Relaxed point defects in La2Si2O7 (P-1)

Each is one defect in a periodic cell, named by the atoms that it adds and removes. Nearby atoms may have rearranged, and its site needn't be the most stable one. Unless it was free, the lattice is the bulk crystal's, which may come from another functional.

One interstitial F atom (FLa16O56Si16, charge -1), loosely relaxed in r2SCAN:
89
Lattice="6.691 -6.8692 0.002 6.9499 6.8785 -0.0353 0.4012 1.5871 12.4097" pbc="T T T"
O 4.738 0.612 0.097
O 11.628 0.685 0.193
O 6.733 -2.154 0.542
O 2.66 2.25 0.528
O 9.475 2.201 0.53
O 6.935 4.744 0.577
Si 7.889 -1.105 1.029
Si 8.097 5.781 1.071
Si 4.017 1.666 1.172
Si 10.78 1.62 1.273
O 5.121 2.753 1.603
La 11.455 -1.649 1.669
La 4.648 -1.547 1.731
O 7.222 0.164 1.734
O 0.54 0.191 1.827
La 7.329 -4.296 1.928
La 7.482 2.552 1.872
O 4.783 -4.144 2.019
O 8.875 -1.974 1.988
O 9.1 4.928 2.045
O 10.399 0.529 2.417
O 3.689 0.684 2.415
F 3.991 3.931 3.54
O 6.335 -2.343 3.557
O 6.432 4.672 3.635
O 8.961 2.968 4.147
O 8.614 -3.999 4.174
O 6.724 1.589 4.225
La 8.681 -1.528 4.344
O 4.158 -1.128 4.298
O 6.581 -5.595 4.404
La 8.639 5.478 4.376
La 11.196 1.535 4.479
La 4.358 1.643 4.486
O 11.019 -0.853 4.737
Si 5.384 -2.034 4.843
Si 5.462 4.878 4.941
Si 8.022 2.003 5.068
Si 7.832 -4.983 5.178
O 8.955 0.737 5.498
O 2.23 0.736 5.593
O 4.877 -3.32 5.668
O 4.998 3.577 5.793
O 6.366 -1.154 5.863
O 6.56 5.641 5.993
O 7.654 2.805 6.476
O 7.488 -4.163 6.581
O 9.013 -1.983 6.733
O 9.224 4.949 6.71
O 4.964 0.874 6.843
O 11.827 0.891 6.902
Si 5.944 -0.371 7.259
Si 6.086 6.491 7.321
Si 8.645 3.676 7.492
Si 8.484 -3.245 7.561
La 9.611 0.076 7.847
La 2.785 0.075 7.946
La 5.315 -3.845 8.029
O 9.833 2.722 8.037
La 5.492 3.012 8.036
O 7.228 0.11 8.09
O 3.003 2.707 8.118
O 5.033 -1.337 8.21
O 7.365 6.969 8.17
O 5.142 5.549 8.262
O 7.52 -2.917 8.828
O 7.69 3.98 8.776
O 10.432 1.009 9.909
O 3.679 0.988 9.974
O 5.085 3.61 10.328
O 4.953 -3.303 10.355
O 9.108 -1.182 10.379
O 9.258 5.705 10.39
La 6.568 -0.956 10.454
O 6.745 1.475 10.46
La 6.709 5.912 10.462
O 13.594 1.472 10.553
La 9.397 3.16 10.646
La 2.569 3.148 10.692
Si 3.292 -0.082 11.129
Si 10.07 -0.065 11.066
Si 5.973 -4.153 11.32
Si 6.096 2.706 11.251
O 7.283 3.719 11.745
O 7.132 -3.104 11.8
O 11.387 -0.619 11.795
O 4.583 -0.686 11.862
O 9.212 0.901 12.122
O 2.459 0.895 12.19

One interstitial F atom (FLa16O56Si16, charge +1), loosely relaxed in r2SCAN:
89
Lattice="6.691 -6.8692 0.002 6.9499 6.8785 -0.0353 0.4012 1.5871 12.4097" pbc="T T T"
O 4.873 0.698 0.23
O 11.624 0.707 0.182
O 2.684 2.241 0.527
O 9.482 2.288 0.513
O 6.892 4.775 0.537
O 6.758 -2.111 0.566
Si 8.003 -1.205 0.999
Si 8.062 5.8 1.027
Si 10.77 1.667 1.245
Si 3.989 1.658 1.268
F 7.496 0.271 1.474
La 11.438 -1.552 1.647
La 4.524 -1.626 1.667
O 0.47 0.173 1.813
La 7.363 -4.363 1.879
La 7.507 2.767 1.891
O 4.803 -4.126 2
O 4.944 2.769 1.983
O 9.014 4.899 2.019
O 8.956 -1.951 2.052
O 3.579 0.574 2.41
O 10.363 0.588 2.384
O 6.524 -1.119 3.141
O 6.503 4.538 3.547
O 6.284 -2.486 3.699
O 8.929 -3.918 4.136
O 6.889 1.572 4.132
O 9.082 3.004 4.13
O 6.721 -5.351 4.261
O 11.021 -1.128 4.259
La 8.625 -1.46 4.444
O 4.11 -1.185 4.365
La 4.509 1.454 4.436
La 11.277 1.488 4.431
La 8.657 5.512 4.377
Si 5.518 4.795 4.82
Si 5.272 -2.067 5.014
Si 8.142 2.025 5.031
Si 8.007 -4.86 5.09
O 2.269 0.763 5.54
O 9.074 0.757 5.487
O 4.975 3.506 5.602
O 4.835 -3.404 5.739
O 6.324 -1.184 5.924
O 6.475 5.684 5.861
O 7.703 2.802 6.435
O 7.579 -4.034 6.465
O 9.189 4.988 6.695
O 9.079 -1.878 6.772
O 11.749 0.844 6.803
O 4.956 0.869 6.84
Si 6.043 6.487 7.249
Si 5.91 -0.371 7.316
Si 8.525 -3.176 7.537
Si 8.658 3.693 7.483
La 2.763 0.125 7.916
La 9.572 0.161 7.911
La 5.484 3.026 7.988
La 5.371 -3.931 8.091
O 7.19 0.149 8.126
O 3.031 2.757 8.091
O 9.853 2.77 8.07
O 7.313 7.044 8.056
O 5.01 -1.346 8.248
O 5.157 5.517 8.205
O 7.668 3.991 8.742
O 7.535 -2.899 8.797
O 3.669 1.024 9.947
O 10.535 1.028 9.918
O 9.152 -1.153 10.336
O 5.108 3.544 10.319
O 4.969 -3.273 10.36
La 6.586 -0.94 10.437
O 9.24 5.734 10.353
La 6.71 5.932 10.403
O 13.603 1.504 10.518
O 6.866 1.488 10.593
La 9.393 3.181 10.647
La 2.6 3.18 10.659
Si 10.151 -0.078 11.037
Si 3.281 -0.059 11.083
Si 5.987 -4.132 11.314
Si 6.147 2.737 11.295
O 7.153 -3.092 11.811
O 4.584 -0.658 11.806
O 11.436 -0.677 11.788
O 7.282 3.821 11.772
O 9.329 0.851 12.143
O 2.474 0.904 12.188

One interstitial F atom (FLa16O56Si16, charge +3), loosely relaxed in r2SCAN:
89
Lattice="6.691 -6.8692 0.002 6.9499 6.8785 -0.0353 0.4012 1.5871 12.4097" pbc="T T T"
O 4.882 0.678 0.23
O 11.64 0.691 0.185
O 2.704 2.255 0.517
O 9.508 2.303 0.504
O 6.884 4.786 0.514
O 6.743 -2.093 0.558
Si 8.001 -1.204 0.993
Si 8.062 5.8 1.015
Si 10.791 1.663 1.241
Si 4.002 1.651 1.261
F 7.504 0.282 1.467
La 4.497 -1.64 1.649
La 11.423 -1.567 1.653
O 0.478 0.181 1.793
La 7.377 -4.356 1.915
La 7.509 2.764 1.924
O 4.817 -4.135 2.003
O 4.953 2.759 1.979
O 8.997 4.889 2.016
O 8.937 -1.966 2.055
O 3.564 0.568 2.389
O 10.337 0.585 2.362
O 6.535 -1.152 3.125
O 6.497 4.548 3.539
O 6.293 -2.478 3.711
O 8.919 -3.925 4.139
O 6.866 1.56 4.138
O 9.058 2.996 4.128
O 11.024 -1.098 4.244
O 6.699 -5.334 4.255
O 4.126 -1.155 4.343
La 4.481 1.475 4.431
La 11.26 1.493 4.426
La 8.651 5.5 4.386
La 8.645 -1.469 4.466
Si 5.515 4.821 4.811
Si 5.267 -2.042 5.019
Si 8.121 2.017 5.037
Si 7.988 -4.86 5.094
O 2.243 0.756 5.542
O 9.055 0.753 5.495
O 4.939 3.535 5.579
O 4.805 -3.382 5.721
O 6.321 -1.173 5.936
O 6.468 5.686 5.875
O 7.684 2.808 6.435
O 7.563 -4.03 6.469
O 9.194 4.98 6.707
O 9.083 -1.885 6.789
O 4.942 0.883 6.84
O 11.742 0.862 6.801
Si 5.897 -0.351 7.323
Si 6.029 6.504 7.255
Si 8.511 -3.18 7.546
Si 8.642 3.689 7.487
La 2.746 0.13 7.912
La 9.563 0.156 7.902
La 5.459 3.07 7.927
La 5.354 -3.899 8.035
O 3.012 2.751 8.113
O 9.828 2.759 8.09
O 7.292 7.052 8.09
O 4.995 -1.34 8.246
O 7.165 0.165 8.163
O 5.136 5.535 8.211
O 7.653 3.993 8.748
O 7.519 -2.892 8.806
O 10.584 1.021 9.933
O 3.709 1.016 9.953
O 9.149 -1.147 10.311
O 5.144 3.499 10.313
O 9.242 5.734 10.333
O 5.002 -3.31 10.352
La 6.596 -0.971 10.413
La 6.728 5.919 10.378
O 13.705 1.515 10.57
La 9.406 3.18 10.643
O 6.977 1.512 10.65
La 2.607 3.167 10.651
Si 10.157 -0.095 11.03
Si 3.287 -0.072 11.074
Si 6.012 -4.134 11.338
Si 6.173 2.738 11.326
O 7.164 -3.083 11.831
O 4.588 -0.704 11.78
O 11.435 -0.734 11.766
O 7.292 3.83 11.801
O 9.354 0.834 12.149
O 2.503 0.891 12.191

One interstitial F atom (FLa16O56Si16, charge +2, atomic moments summing to 0.9 μB), loosely relaxed in r2SCAN:
89
Lattice="6.691 -6.8692 0.002 6.9499 6.8785 -0.0353 0.4012 1.5871 12.4097" pbc="T T T"
O 4.868 0.69 0.243
O 11.617 0.697 0.172
O 2.688 2.237 0.521
O 9.495 2.296 0.512
O 6.894 4.765 0.526
O 6.744 -2.098 0.555
Si 7.998 -1.199 0.984
Si 8.063 5.79 1.024
Si 10.778 1.661 1.246
Si 3.98 1.655 1.284
F 7.503 0.272 1.475
La 11.435 -1.563 1.645
La 4.512 -1.64 1.659
O 0.465 0.166 1.8
La 7.37 -4.376 1.884
La 7.521 2.78 1.921
O 4.817 -4.133 1.997
O 8.947 -1.956 2.034
O 4.948 2.761 1.985
O 9.012 4.891 2.022
O 3.561 0.564 2.413
O 10.354 0.583 2.376
O 6.519 -1.14 3.141
O 6.499 4.54 3.537
O 6.286 -2.485 3.722
O 8.916 -3.911 4.128
O 6.89 1.564 4.135
O 9.072 3.003 4.126
O 11.017 -1.119 4.246
O 6.72 -5.348 4.259
La 8.632 -1.455 4.437
O 4.114 -1.176 4.374
La 4.504 1.452 4.425
La 11.272 1.489 4.42
La 8.646 5.517 4.382
Si 5.513 4.804 4.806
Si 5.27 -2.054 5.037
Si 8.142 2.023 5.036
Si 8.005 -4.856 5.091
O 2.27 0.768 5.539
O 9.074 0.756 5.49
O 4.959 3.513 5.578
O 4.833 -3.401 5.741
O 6.323 -1.168 5.945
O 6.467 5.674 5.864
O 7.7 2.8 6.441
O 7.576 -4.032 6.467
O 9.18 4.993 6.705
O 9.067 -1.87 6.774
O 11.743 0.846 6.794
O 4.951 0.882 6.849
Si 6.036 6.492 7.244
Si 5.897 -0.358 7.338
Si 8.521 -3.172 7.539
Si 8.653 3.695 7.49
La 2.761 0.134 7.914
La 9.563 0.165 7.904
La 5.468 3.079 7.919
La 5.379 -3.942 8.058
O 3.029 2.769 8.1
O 9.856 2.779 8.079
O 7.302 7.05 8.06
O 7.158 0.171 8.184
O 5.148 5.528 8.209
O 5.001 -1.346 8.262
O 7.527 -2.898 8.801
O 7.663 3.983 8.754
O 10.555 1.032 9.912
O 3.69 1.034 9.951
O 9.144 -1.155 10.315
O 5.141 3.508 10.313
O 9.25 5.74 10.338
O 4.996 -3.278 10.356
La 6.565 -1.043 10.43
La 6.734 5.966 10.387
O 13.638 1.5 10.528
O 6.903 1.504 10.648
La 9.451 3.221 10.639
La 2.589 3.161 10.656
Si 10.147 -0.083 11.016
Si 3.291 -0.055 11.076
Si 5.999 -4.149 11.321
Si 6.145 2.766 11.348
O 7.158 -3.099 11.813
O 4.588 -0.674 11.793
O 11.427 -0.696 11.767
O 7.304 3.803 11.809
O 9.309 0.852 12.114
O 2.492 0.895 12.194
